Relaxed structures from a DFT study of W substituting for Al at the (101)[010] symmetric tilt grain boundary in θ-CuAl2

They can include metastable forms and reference structures, such as a clean host or a free molecule. Learned potentials proposed many of the starting structures, and made any amorphous part.

A periodic cell (Al111Cu56W), relaxed in r2SCAN with the first 28 atoms held:
168
Lattice="9.0021 -3.8423 0 6.0014 7.6847 0 0 0 26.5595" pbc="T T T"
Cu 6.043 -1.487 0
Al 4.078 0.1 0
Al 10.079 0.101 0
Al 1.006 0.968 0
Al 7.007 0.969 0
Cu 3.042 2.355 0
Cu 9.043 2.356 0
Al 7.079 3.943 0
Al 13.08 3.943 0
Al 4.006 4.811 0
Al 10.007 4.811 0
Cu 6.042 6.198 0
Al 8.067 -1.391 1.569
Al 5.066 2.451 1.569
Al 11.068 2.452 1.569
Al 8.067 6.294 1.569
Cu 8.968 -3.787 1.955
Cu 5.968 0.055 1.955
Cu 11.969 0.055 1.955
Cu 8.968 3.897 1.955
Cu 8.968 -3.787 24.604
Cu 5.968 0.055 24.604
Cu 11.969 0.055 24.604
Cu 8.968 3.897 24.604
Al 8.067 -1.391 24.991
Al 5.066 2.451 24.991
Al 11.068 2.452 24.991
Al 8.067 6.294 24.991
Al 2.1 1.59 2.367
Al 8.102 1.587 2.363
Al 5.101 5.431 2.363
Al 11.104 5.432 2.361
Al 3.966 0.085 3.496
Al 9.967 0.084 3.505
Al 6.967 3.923 3.492
Al 12.969 3.927 3.502
Cu 9.003 -2.248 3.81
Cu 6.005 1.588 3.806
Cu 12 1.592 3.806
Cu 9.003 5.431 3.802
Al 6.965 -0.752 4.172
Al 3.956 3.079 4.17
Al 9.956 3.085 4.171
Al 6.956 6.926 4.169
Al 5.047 5.433 5.346
Al 2.043 1.59 5.357
Al 8.052 1.592 5.367
Al 11.051 5.438 5.353
Cu 3.002 -0.766 5.683
Cu 9.006 -0.751 5.705
Cu 6.008 3.083 5.681
Cu 11.996 3.091 5.688
Al 8.041 -3.09 6.032
Al 5.054 0.737 6.023
Al 11.043 0.755 6.041
Al 8.055 4.58 6.027
Al 6.968 -0.752 7.242
Al 3.963 3.085 7.192
Al 9.957 3.086 7.244
Al 6.958 6.936 7.2
Cu 3.01 0.746 7.544
Cu 6.016 4.584 7.547
Cu 9 0.752 7.586
Cu 12 4.595 7.561
Al 3.957 -1.604 7.9
Al 9.967 -1.593 7.925
Al 6.957 2.232 7.91
Al 12.98 2.258 7.871
Al 8.056 -3.089 9.092
Al 5.049 0.737 9.08
Al 11.076 0.774 9.076
Al 8.047 4.567 9.11
Cu 6.007 -1.599 9.447
Cu 3.011 2.256 9.42
Cu 6.02 6.085 9.417
Cu 9.012 2.21 9.494
Al 2.029 -0.1 9.713
Al 5.061 3.747 9.712
Al 8.087 -0.145 9.807
Al 11.024 3.768 9.761
Al 3.885 -1.605 10.907
Al 6.884 2.222 10.912
Al 12.919 2.268 10.857
Al 9.975 -1.632 11.03
Cu 3.098 3.843 11.238
Cu 6.035 -0.096 11.325
Cu 9.038 3.747 11.336
Cu 6.014 7.579 11.288
Al 3.912 1.287 11.601
Al 6.952 -2.492 11.673
Al 6.927 5.204 11.693
Al 9.942 1.26 11.768
Cu 8.939 -2.464 13.283
Al 5.096 -1.132 13.283
Al 7.974 -0.198 13.303
Al 1.944 -0.104 13.281
Cu 5.942 1.414 13.284
Cu 11.982 1.444 13.283
W 2.38 2.54 13.282
Al 7.99 2.816 13.282
Al 14.018 2.809 13.282
Al 4.934 3.704 13.273
Al 10.911 3.68 13.299
Cu 8.949 5.312 13.284
Al 9.943 1.257 14.803
Al 6.946 -2.505 14.895
Al 6.928 5.203 14.876
Al 3.897 1.27 14.961
Cu 6.033 -0.094 15.246
Cu 9.033 3.747 15.232
Cu 3.104 3.843 15.321
Cu 6.011 7.578 15.279
Al 9.974 -1.633 15.531
Al 3.882 -1.603 15.657
Al 6.89 2.224 15.651
Al 12.915 2.272 15.703
Al 2.028 -0.102 16.846
Al 8.092 -0.146 16.753
Al 11.023 3.772 16.801
Al 5.062 3.753 16.85
Cu 6.006 -1.6 17.118
Cu 9.014 2.211 17.073
Cu 3.013 2.257 17.138
Cu 6.018 6.088 17.149
Al 8.055 -3.086 17.474
Al 5.047 0.736 17.483
Al 11.076 0.773 17.484
Al 8.043 4.568 17.456
Al 9.971 -1.591 18.639
Al 3.958 -1.604 18.666
Al 6.963 2.237 18.658
Al 12.981 2.261 18.693
Cu 3.008 0.745 19.013
Cu 9 0.752 18.979
Cu 6.014 4.585 19.016
Cu 12 4.596 19.004
Al 6.975 -0.756 19.322
Al 9.958 3.086 19.32
Al 3.963 3.086 19.369
Al 6.957 6.942 19.361
Al 8.04 -3.091 20.532
Al 5.05 0.738 20.535
Al 11.044 0.754 20.523
Al 8.052 4.583 20.534
Cu 3.002 -0.762 20.88
Cu 9.008 -0.75 20.86
Cu 6.008 3.084 20.882
Cu 11.996 3.093 20.875
Al 2.04 1.59 21.198
Al 8.052 1.592 21.195
Al 5.043 5.434 21.215
Al 11.05 5.439 21.211
Al 6.968 -0.753 22.39
Al 3.958 3.085 22.39
Al 9.961 3.088 22.394
Al 6.958 6.93 22.39
Cu 9.004 -2.247 22.751
Cu 6.003 1.587 22.753
Cu 11.998 1.591 22.754
Cu 9.001 5.432 22.759
Al 3.964 0.081 23.069
Al 9.963 0.085 23.063
Al 6.964 3.923 23.071
Al 12.971 3.925 23.061
Al 2.097 1.589 24.196
Al 8.104 1.584 24.199
Al 5.097 5.432 24.199
Al 11.107 5.426 24.199

A slab (Al111Cu56W), relaxed in r2SCAN with the first 28 atoms held:
168
Lattice="9.0021 -3.8423 0 6.0014 7.6847 0 0 0 38.04" pbc="T T F"
Cu 5.957 0.001 16.125
Cu 11.958 0.001 16.125
Cu 8.958 3.843 16.125
Cu 14.96 3.843 16.125
Al 8.061 -1.443 16.526
Al 5.061 2.399 16.526
Al 11.062 2.399 16.526
Al 8.061 6.241 16.526
Cu 6.03 -1.553 18.077
Al 4.078 0.04 18.078
Al 10.079 0.041 18.078
Al 1.004 0.894 18.084
Al 7.005 0.895 18.084
Cu 3.03 2.289 18.077
Cu 9.031 2.29 18.077
Al 7.079 3.883 18.078
Al 13.08 3.883 18.078
Al 4.005 4.737 18.084
Al 10.006 4.737 18.084
Cu 6.03 6.132 18.077
Al 8.042 -1.456 19.645
Al 5.041 2.386 19.645
Al 11.043 2.386 19.645
Al 8.042 6.228 19.645
Cu 5.951 -0.002 20.035
Cu 11.953 -0.001 20.035
Cu 8.952 3.841 20.035
Cu 14.954 3.84 20.035
Al 7.312 -2.099 6.497
Al 4.312 1.744 6.497
Al 10.314 1.745 6.497
Al 7.313 5.587 6.497
Cu 5.968 -0.026 6.761
Cu 11.969 -0.026 6.76
Cu 8.969 3.817 6.761
Cu 14.97 3.817 6.759
Al 3.989 -1.569 7.145
Al 9.992 -1.569 7.141
Al 6.989 2.274 7.144
Al 12.992 2.275 7.142
Al 2.008 -0.078 8.303
Al 8.01 -0.08 8.302
Al 5.008 3.764 8.302
Al 11.011 3.763 8.303
Cu 5.996 -1.62 8.652
Cu 2.995 2.223 8.652
Cu 8.995 2.223 8.651
Cu 5.995 6.065 8.651
Al 8.013 -3.144 9.005
Al 5.014 0.699 9.006
Al 11.014 0.699 9.005
Al 8.013 4.542 9.005
Al 3.953 -1.643 10.179
Al 9.955 -1.644 10.178
Al 6.955 2.2 10.179
Al 12.955 2.199 10.178
Cu 2.978 0.692 10.527
Cu 8.979 0.691 10.527
Cu 5.978 4.534 10.527
Cu 11.98 4.533 10.528
Al 6.943 -0.802 10.854
Al 3.942 3.041 10.854
Al 9.944 3.039 10.853
Al 6.943 6.882 10.852
Al 8.027 -3.156 12.043
Al 5.024 0.688 12.044
Al 11.027 0.687 12.044
Al 8.025 4.53 12.043
Cu 2.98 -0.811 12.395
Cu 8.983 -0.812 12.395
Cu 5.982 3.031 12.395
Cu 11.983 3.032 12.397
Al 2.025 1.539 12.721
Al 8.026 1.538 12.72
Al 5.024 5.379 12.719
Al 11.024 5.38 12.719
Al 6.938 -0.814 13.908
Al 3.94 3.029 13.911
Al 9.939 3.028 13.91
Al 6.937 6.87 13.909
Cu 8.981 -2.309 14.269
Cu 5.982 1.533 14.269
Cu 11.983 1.533 14.269
Cu 8.981 5.376 14.269
Al 3.948 0.022 14.589
Al 9.949 0.021 14.59
Al 6.948 3.864 14.591
Al 12.95 3.863 14.592
Al 2.081 1.533 15.72
Al 8.084 1.533 15.72
Al 5.082 5.375 15.72
Al 11.082 5.376 15.72
Al 2.079 1.534 20.444
Al 8.081 1.532 20.452
Al 5.083 5.37 20.456
Al 11.082 5.376 20.451
Al 3.945 0.033 21.57
Al 9.951 0.026 21.573
Al 6.95 3.866 21.581
Al 12.948 3.868 21.582
Cu 8.986 -2.313 21.895
Cu 5.979 1.532 21.892
Cu 11.985 1.532 21.897
Cu 8.986 5.381 21.9
Al 6.938 -0.816 22.245
Al 3.944 3.033 22.247
Al 9.951 3.036 22.25
Al 6.944 6.876 22.254
Al 2.041 1.541 23.439
Al 8.033 1.533 23.415
Al 5.025 5.378 23.45
Al 11.041 5.367 23.451
Cu 2.996 -0.807 23.775
Cu 8.98 -0.821 23.766
Cu 5.985 3.028 23.78
Cu 11.992 3.03 23.782
Al 8.034 -3.16 24.13
Al 5.05 0.68 24.127
Al 11.042 0.676 24.123
Al 8.016 4.543 24.114
Al 6.959 -0.82 25.342
Al 3.948 3.031 25.338
Al 9.938 3.05 25.285
Al 6.949 6.877 25.328
Cu 2.999 0.677 25.639
Cu 8.997 0.686 25.609
Cu 5.962 4.55 25.643
Cu 11.993 4.511 25.678
Al 3.973 -1.652 25.997
Al 9.995 -1.643 25.975
Al 12.887 2.135 26.02
Al 6.938 2.198 25.963
Al 8 4.578 27.14
Al 8.062 -3.134 27.176
Al 5.069 0.657 27.19
Al 10.964 0.652 27.286
Cu 8.941 2.244 27.421
Cu 3.046 2.146 27.526
Cu 5.941 6.041 27.532
Cu 6.038 -1.686 27.566
Al 2.008 -0.16 27.858
Al 8.088 -0.115 27.865
Al 11 3.634 27.893
Al 5.081 3.667 27.887
Al 9.981 -1.619 29.038
Al 3.951 -1.643 29.054
Al 7.024 2.145 29.08
Al 12.876 2.119 29.074
Cu 8.964 3.764 29.306
Cu 5.988 -0.17 29.419
Cu 3.066 3.618 29.441
Cu 5.954 7.555 29.401
W 9.822 1.218 29.695
Al 4.046 1.382 29.757
Al 7.011 5.249 29.75
Al 6.838 -2.541 29.864
Al 1.993 -0.045 30.922
Al 10.894 3.509 30.901
Al 5.124 3.728 30.946
Al 7.979 -0.153 30.979
Cu 8.952 -2.469 31.321
Cu 12.04 1.318 31.328
Cu 6.056 1.445 31.345
Cu 9.04 5.261 31.309
Al 10.601 -0.687 31.535
Al 8.117 2.87 31.503
Al 4.681 -0.626 31.57
Al 13.697 3.077 31.565

A slab (Al111Cu56W), relaxed in r2SCAN with the first 28 atoms held:
168
Lattice="9.0021 -3.8423 0 6.0014 7.6847 0 0 0 38.04" pbc="T T F"
Cu 5.957 0.001 16.125
Cu 11.958 0.001 16.125
Cu 8.958 3.843 16.125
Cu 14.96 3.843 16.125
Al 8.061 -1.443 16.526
Al 5.061 2.399 16.526
Al 11.062 2.399 16.526
Al 8.061 6.241 16.526
Cu 6.03 -1.553 18.077
Al 4.078 0.04 18.078
Al 10.079 0.041 18.078
Al 1.004 0.894 18.084
Al 7.005 0.895 18.084
Cu 3.03 2.289 18.077
Cu 9.031 2.29 18.077
Al 7.079 3.883 18.078
Al 13.08 3.883 18.078
Al 4.005 4.737 18.084
Al 10.006 4.737 18.084
Cu 6.03 6.132 18.077
Al 8.042 -1.456 19.645
Al 5.041 2.386 19.645
Al 11.043 2.386 19.645
Al 8.042 6.228 19.645
Cu 5.951 -0.002 20.035
Cu 11.953 -0.001 20.035
Cu 8.952 3.841 20.035
Cu 14.954 3.84 20.035
Al 7.319 -2.093 6.495
Al 4.313 1.745 6.498
Al 10.318 1.746 6.496
Al 7.314 5.588 6.497
Cu 5.97 -0.024 6.761
Cu 11.972 -0.024 6.76
Cu 8.97 3.819 6.762
Cu 14.972 3.819 6.76
Al 3.991 -1.566 7.146
Al 9.995 -1.565 7.14
Al 6.991 2.276 7.146
Al 12.995 2.276 7.144
Al 2.009 -0.076 8.303
Al 8.013 -0.078 8.303
Al 5.01 3.766 8.303
Al 11.013 3.765 8.303
Cu 5.998 -1.618 8.651
Cu 2.996 2.225 8.652
Cu 8.999 2.224 8.651
Cu 5.998 6.067 8.653
Al 8.016 -3.142 9.004
Al 5.015 0.701 9.006
Al 11.018 0.7 9.006
Al 8.016 4.543 9.006
Al 3.955 -1.641 10.179
Al 9.957 -1.641 10.178
Al 6.955 2.201 10.179
Al 12.958 2.202 10.178
Cu 2.979 0.693 10.528
Cu 8.981 0.693 10.527
Cu 5.98 4.536 10.528
Cu 11.982 4.536 10.527
Al 6.945 -0.8 10.854
Al 3.945 3.042 10.853
Al 9.946 3.041 10.854
Al 6.944 6.885 10.854
Al 8.027 -3.154 12.045
Al 5.026 0.689 12.044
Al 11.028 0.688 12.043
Al 8.028 4.53 12.044
Cu 2.982 -0.81 12.396
Cu 8.984 -0.81 12.395
Cu 5.983 3.033 12.395
Cu 11.985 3.032 12.395
Al 2.025 1.54 12.722
Al 8.026 1.539 12.719
Al 5.026 5.382 12.72
Al 11.027 5.382 12.72
Al 6.939 -0.812 13.908
Al 3.939 3.029 13.91
Al 9.941 3.03 13.909
Al 6.939 6.873 13.909
Cu 8.981 -2.308 14.27
Cu 5.981 1.535 14.27
Cu 11.983 1.534 14.269
Cu 8.982 5.377 14.27
Al 3.948 0.023 14.591
Al 9.95 0.022 14.591
Al 6.949 3.865 14.59
Al 12.949 3.864 14.59
Al 2.08 1.533 15.719
Al 8.082 1.534 15.719
Al 5.082 5.376 15.719
Al 11.084 5.375 15.72
Al 2.071 1.535 20.447
Al 5.076 5.377 20.449
Al 8.084 1.529 20.452
Al 11.085 5.372 20.454
Al 3.945 0.024 21.558
Al 9.944 0.019 21.588
Al 6.942 3.871 21.566
Al 12.948 3.86 21.591
Cu 8.976 -2.314 21.907
Cu 5.978 1.537 21.885
Cu 11.978 1.529 21.901
Cu 8.981 5.368 21.886
Al 9.945 3.025 22.247
Al 6.943 6.874 22.249
Al 6.937 -0.814 22.254
Al 3.929 3.025 22.25
Al 2.03 1.529 23.442
Al 8.025 1.537 23.413
Al 5.027 5.38 23.438
Al 11.035 5.362 23.445
Cu 2.989 -0.823 23.75
Cu 8.982 -0.831 23.801
Cu 5.981 3.036 23.76
Cu 11.986 3.015 23.798
Al 8.044 -3.173 24.139
Al 5.028 0.682 24.084
Al 11.015 0.678 24.13
Al 8.037 4.527 24.117
Al 6.904 -0.801 25.293
Al 3.964 3.016 25.286
Al 9.941 3.037 25.313
Al 6.973 6.849 25.312
Cu 2.994 0.673 25.611
Cu 8.948 0.709 25.611
Cu 5.982 4.536 25.623
Cu 12.003 4.517 25.664
Al 3.915 -1.658 25.978
Al 9.95 -1.67 26.018
Al 6.938 2.195 25.977
Al 12.923 2.158 26.025
Al 5.024 0.707 27.143
Al 8.05 -3.131 27.211
Al 10.96 0.651 27.193
Al 8.012 4.54 27.176
Cu 5.932 -1.647 27.494
Cu 3.033 2.213 27.453
Cu 8.969 2.207 27.486
Cu 5.975 6.01 27.5
Al 1.932 -0.052 27.845
Al 7.948 -0.12 27.826
Al 5.053 3.673 27.835
Al 11.008 3.69 27.859
W 9.829 -1.573 28.867
Al 3.866 -1.638 28.987
Al 6.952 2.18 29.025
Al 12.959 2.167 29.064
Cu 5.877 -0.119 29.361
Cu 3.023 3.739 29.352
Cu 8.983 3.684 29.379
Cu 5.912 7.508 29.391
Al 6.982 -2.406 29.693
Al 9.955 1.34 29.705
Al 3.853 1.42 29.707
Al 6.931 5.229 29.736
Al 7.968 -0.112 30.827
Al 1.899 -0.033 30.854
Al 4.972 3.747 30.914
Al 10.975 3.772 30.894
Cu 5.988 1.438 31.241
Cu 8.983 5.303 31.243
Cu 8.924 -2.411 31.28
Cu 11.971 1.446 31.306
Al 10.697 -0.725 31.394
Al 4.591 -0.597 31.514
Al 7.631 3.231 31.541
Al 13.622 3.244 31.589

A slab (Al111Cu56W), relaxed in r2SCAN with the first 28 atoms held:
168
Lattice="9.0021 -3.8423 0 6.0014 7.6847 0 0 0 38.04" pbc="T T F"
Cu 5.957 0.001 16.125
Cu 11.958 0.001 16.125
Cu 8.958 3.843 16.125
Cu 14.96 3.843 16.125
Al 8.061 -1.443 16.526
Al 5.061 2.399 16.526
Al 11.062 2.399 16.526
Al 8.061 6.241 16.526
Cu 6.03 -1.553 18.077
Al 4.078 0.04 18.078
Al 10.079 0.041 18.078
Al 1.004 0.894 18.084
Al 7.005 0.895 18.084
Cu 3.03 2.289 18.077
Cu 9.031 2.29 18.077
Al 7.079 3.883 18.078
Al 13.08 3.883 18.078
Al 4.005 4.737 18.084
Al 10.006 4.737 18.084
Cu 6.03 6.132 18.077
Al 8.042 -1.456 19.645
Al 5.041 2.386 19.645
Al 11.043 2.386 19.645
Al 8.042 6.228 19.645
Cu 5.951 -0.002 20.035
Cu 11.953 -0.001 20.035
Cu 8.952 3.841 20.035
Cu 14.954 3.84 20.035
Al 7.511 -1.718 6.395
Al 9.672 1.053 6.536
Al 3.382 1.171 6.527
Al 6.986 5.232 6.548
Cu 5.673 0.025 6.717
Cu 8.923 3.688 6.742
Cu 6.044 7.634 6.675
Cu 2.976 3.785 6.823
Al 6.898 2.229 7.04
Al 13.105 2.156 7.062
Al 9.796 6.035 7.16
W 9.884 -1.499 7.486
Al 11.068 3.654 8.148
Al 5.06 3.738 8.339
Al 1.902 -0.054 8.433
Al 7.846 -0.01 8.375
Cu 5.919 -1.639 8.531
Cu 8.98 2.255 8.675
Cu 6.017 6.074 8.721
Al 8.027 -3.121 8.828
Cu 3.097 2.253 8.791
Al 5.034 0.736 9.007
Al 11.005 0.688 9.014
Al 8.017 4.554 9.032
Al 12.97 2.186 10.117
Al 9.949 -1.685 10.196
Al 3.948 -1.635 10.167
Al 6.955 2.209 10.186
Cu 12.026 4.546 10.425
Cu 3.014 0.686 10.601
Cu 8.958 0.711 10.553
Cu 6.016 4.542 10.581
Al 6.898 -0.797 10.848
Al 9.995 3.05 10.801
Al 3.996 3.038 10.923
Al 6.982 6.862 10.923
Al 8.035 -3.149 12.019
Al 11.018 0.693 12.028
Al 5.055 0.677 12.082
Al 8.076 4.51 12.06
Cu 12.008 3.031 12.336
Cu 3.017 -0.83 12.434
Cu 8.984 -0.821 12.376
Cu 6.006 3.026 12.424
Al 2.035 1.53 12.748
Al 5.031 5.388 12.718
Al 11.047 5.354 12.684
Al 8.034 1.537 12.752
Al 6.94 -0.816 13.905
Al 3.945 3.031 13.921
Al 9.965 3.033 13.898
Al 6.959 6.869 13.919
Cu 8.98 -2.309 14.263
Cu 5.989 1.537 14.289
Cu 11.987 1.538 14.253
Cu 8.998 5.364 14.287
Al 3.957 0.015 14.616
Al 9.955 0.022 14.57
Al 6.954 3.871 14.608
Al 12.952 3.865 14.562
Al 2.081 1.535 15.722
Al 8.096 1.527 15.721
Al 5.076 5.38 15.716
Al 11.099 5.364 15.722
Al 2.076 1.536 20.45
Al 8.078 1.535 20.45
Al 11.079 5.377 20.448
Al 5.078 5.377 20.452
Al 3.945 0.032 21.574
Al 9.947 0.031 21.577
Al 6.946 3.872 21.575
Al 12.945 3.874 21.577
Cu 8.981 -2.307 21.893
Cu 5.982 1.535 21.893
Cu 11.983 1.534 21.895
Cu 8.981 5.378 21.893
Al 6.943 -0.81 22.249
Al 3.942 3.03 22.248
Al 9.945 3.032 22.247
Al 6.941 6.876 22.251
Al 2.035 1.536 23.434
Al 8.037 1.535 23.434
Al 5.034 5.376 23.434
Al 11.037 5.377 23.432
Cu 2.987 -0.811 23.774
Cu 8.989 -0.811 23.776
Cu 5.988 3.031 23.775
Cu 11.989 3.031 23.776
Al 8.036 -3.154 24.122
Al 5.035 0.689 24.121
Al 11.037 0.688 24.125
Al 8.037 4.53 24.122
Al 6.951 -0.804 25.31
Al 3.95 3.037 25.312
Al 9.952 3.037 25.313
Al 6.952 6.879 25.311
Cu 2.988 0.693 25.639
Cu 8.99 0.694 25.64
Cu 5.99 4.536 25.639
Cu 11.991 4.537 25.638
Al 3.953 -1.65 25.986
Al 9.955 -1.649 25.986
Al 6.955 2.193 25.986
Al 12.955 2.193 25.986
Al 8.042 -3.142 27.166
Al 5.041 0.7 27.166
Al 11.042 0.701 27.167
Al 8.042 4.541 27.167
Cu 6.004 -1.651 27.506
Cu 3.003 2.191 27.508
Cu 9.004 2.191 27.509
Cu 6.003 6.033 27.506
Al 2.035 -0.15 27.849
Al 8.036 -0.15 27.849
Al 5.034 3.692 27.849
Al 11.037 3.692 27.85
Al 3.975 -1.65 29.031
Al 9.977 -1.649 29.034
Al 6.976 2.192 29.033
Al 12.977 2.193 29.033
Cu 5.991 -0.12 29.371
Cu 2.989 3.723 29.372
Cu 8.991 3.722 29.374
Cu 5.991 7.565 29.37
Al 6.974 -2.425 29.732
Al 3.973 1.417 29.733
Al 9.974 1.418 29.733
Al 6.973 5.26 29.732
Al 1.994 -0.076 30.885
Al 7.995 -0.075 30.886
Al 4.994 3.767 30.885
Al 10.997 3.768 30.886
Cu 9.019 -2.374 31.267
Cu 6.017 1.468 31.267
Cu 12.019 1.47 31.268
Cu 9.018 5.311 31.267
Al 4.676 -0.602 31.53
Al 10.673 -0.594 31.533
Al 7.669 3.247 31.533
Al 13.678 3.244 31.532
